Relaxed structures: P4/mmm TiAl(001) on P6/mmm TaB2(10-11)

8 cells of TiAl(001) on 5 of TaB2(10-11), with [1-20] along [1-10-1]; the film is strained by +3.9% and +0.1% in the plane and −2.1% along its normal. The learned potential PET-MAD placed the film on the substrate, for up to three pairs of terminations. DFT then relaxed up to 6 Å on each side of the interface, with the rest of the substrate held and the rest of the film rigid, and the same atoms of each slab alone.

The interface (24 Al, 60 B, 30 Ta and 24 Ti atoms), relaxed in r2SCAN+rVV10:
138
Lattice="-4.623 -4.2523 0 6.1639 -8.5047 0 0 0 35.84" pbc="T T F"
B 1.543 -10.919 6.617
B 0.002 -6.666 6.617
B 3.084 -6.666 6.617
B -1.539 -2.414 6.617
B 1.543 -2.414 6.617
B 0.001 -10.266 6.892
B 3.083 -10.266 6.892
B -1.54 -6.013 6.892
B 1.542 -6.013 6.892
B 0.001 -1.761 6.892
Ta -1.54 -8.447 7.023
Ta 1.542 -8.447 7.023
Ta 4.624 -8.447 7.023
Ta -3.081 -4.194 7.023
Ta 0.001 -4.194 7.023
B 0.001 -9.17 8.658
B 3.083 -9.17 8.658
B -1.54 -4.918 8.658
B 1.542 -4.918 8.658
B 0.001 -0.666 8.658
Ta 1.542 -10.986 9.014
Ta 0.002 -6.734 9.014
Ta 3.084 -6.734 9.014
Ta -1.54 -2.481 9.014
Ta 1.542 -2.481 9.014
B 1.541 -8.58 9.337
B 4.623 -8.58 9.337
B -3.082 -4.327 9.337
B 0 -4.327 9.337
B 3.082 -4.327 9.337
B -1.541 -7.432 10.728
B 1.541 -7.432 10.728
B 4.623 -7.432 10.728
B -3.082 -3.18 10.728
B 0 -3.18 10.728
Ta 0 -9.276 11.07
Ta 3.082 -9.275 11.07
Ta -1.541 -5.023 11.07
Ta 1.541 -5.023 11.07
Ta 0 -0.771 11.07
B 1.541 -11.125 11.419
B 0 -6.873 11.419
B 3.082 -6.873 11.419
B -1.541 -2.621 11.419
B 1.541 -2.62 11.419
B 1.541 -10.008 12.804
B -3.082 -5.756 12.804
B 0 -5.756 12.804
B 3.082 -5.756 12.804
B -1.541 -1.504 12.804
Ta -1.54 -7.59 13.146
Ta 1.538 -7.59 13.133
Ta 4.62 -7.586 13.142
Ta -3.084 -3.336 13.136
Ta -0.005 -3.338 13.135
B 0.01 -9.445 13.501
B 3.08 -9.447 13.502
B -1.538 -5.192 13.497
B 1.544 -5.195 13.503
B 0.008 -0.944 13.502
B 1.537 -12.549 14.861
B -0.002 -8.296 14.874
B 3.076 -8.298 14.873
B -1.55 -4.044 14.87
B 1.545 -4.04 14.865
Ta -0.008 -5.897 15.228
Ta 3.082 -5.896 15.223
Ta -1.554 -1.653 15.21
Ta 1.541 -10.162 15.265
Ta -3.068 -5.902 15.252
B -1.538 -7.728 15.582
B 1.544 -7.725 15.564
B 4.617 -7.725 15.568
B -3.091 -3.481 15.575
B 0.01 -3.468 15.555
B 1.564 -6.569 17.017
B 4.637 -6.613 17.041
B 0.034 -2.344 17.009
B 3.087 -10.862 17.129
Ta 1.513 -12.717 17.185
Ta 0.036 -8.423 17.21
Ta 3.059 -8.421 17.218
B -1.521 -6.608 17.154
Ta 1.523 -4.167 17.195
Ta -1.53 -4.144 17.199
B -1.494 -1.777 17.612
B 0.045 -6.017 17.678
B 3.116 -6.002 17.701
B 1.563 -10.308 17.827
B -3.04 -5.987 17.806
Ti 4.577 -7.115 19.402
Ti 1.693 -6.372 19.407
Ti 0.035 -2.49 19.377
Ti 3.613 -9.93 19.55
Ti -1.688 -7.905 19.489
Ti -0.844 -5.218 19.63
Ti -3.423 -4.09 19.582
Ti 1.03 -8.954 19.758
Al 5.459 -9.14 21.48
Al 2.821 -8.056 21.538
Al 0.022 -7.049 21.533
Al -2.688 -6.023 21.506
Al 3.664 -5.466 21.512
Al 1.028 -4.378 21.476
Al -1.659 -3.29 21.516
Al 1.802 -10.803 21.559
Ti 3.64 -9.957 23.484
Ti 0.927 -8.9 23.466
Ti -1.798 -7.85 23.485
Ti 4.582 -7.297 23.51
Ti 1.872 -6.243 23.499
Ti -0.816 -5.182 23.462
Ti -3.505 -4.127 23.471
Ti 0.148 -2.526 23.503
Al 1.787 -10.763 25.474
Al 2.75 -8.105 25.474
Al 0.053 -7.042 25.474
Al -2.643 -5.979 25.474
Al 3.713 -5.447 25.474
Al 1.017 -4.384 25.474
Al -1.68 -3.321 25.474
Al -0.717 -0.663 25.474
Ti 3.617 -9.965 27.46
Ti 0.92 -8.902 27.46
Ti -1.776 -7.839 27.46
Ti 4.58 -7.307 27.46
Ti 1.884 -6.244 27.46
Ti -0.813 -5.181 27.46
Ti -3.51 -4.118 27.46
Ti 0.15 -2.524 27.46
Al 1.786 -10.761 29.32
Al 2.749 -8.103 29.32
Al 0.053 -7.04 29.32
Al -2.644 -5.977 29.32
Al 3.712 -5.445 29.32
Al 1.016 -4.382 29.32
Al -1.681 -3.319 29.32
Al -0.718 -0.661 29.32

The strained slab of P4/mmm TiAl(001) alone (24 Al and 24 Ti atoms), relaxed in r2SCAN+rVV10:
48
Lattice="-4.623 -4.2523 0 6.1639 -8.5047 0 0 0 23.04" pbc="T T F"
Ti 3.597 -9.945 6.64
Ti 0.897 -8.882 6.64
Ti -1.8 -7.819 6.641
Ti 4.559 -7.285 6.641
Ti 1.862 -6.223 6.641
Ti -0.836 -5.16 6.64
Ti -3.53 -4.095 6.641
Ti 0.129 -2.502 6.641
Al 1.766 -10.741 8.528
Al 5.426 -9.146 8.527
Al 2.729 -8.084 8.527
Al 0.031 -7.02 8.527
Al -2.665 -5.957 8.528
Al 3.691 -5.426 8.528
Al 0.994 -4.363 8.528
Al -1.701 -3.299 8.528
Ti 3.595 -9.944 10.525
Ti 0.899 -8.881 10.525
Ti -1.798 -7.818 10.525
Ti 4.559 -7.286 10.525
Ti 1.862 -6.223 10.525
Ti -0.835 -5.16 10.525
Ti -3.531 -4.097 10.525
Ti 0.128 -2.502 10.525
Al 1.765 -10.741 12.499
Al 5.425 -9.147 12.499
Al 2.729 -8.084 12.499
Al 0.032 -7.021 12.499
Al -2.665 -5.958 12.499
Al 3.692 -5.426 12.499
Al 0.995 -4.363 12.499
Al -1.702 -3.3 12.499
Ti 3.596 -9.944 14.486
Ti 0.899 -8.881 14.486
Ti -1.798 -7.818 14.486
Ti 4.559 -7.286 14.486
Ti 1.862 -6.223 14.486
Ti -0.835 -5.16 14.486
Ti -3.531 -4.097 14.486
Ti 0.128 -2.502 14.486
Al 1.765 -10.739 16.345
Al 5.425 -9.145 16.345
Al 2.728 -8.082 16.345
Al 0.031 -7.019 16.345
Al -2.666 -5.956 16.345
Al 3.691 -5.424 16.345
Al 0.994 -4.361 16.345
Al -1.703 -3.298 16.345
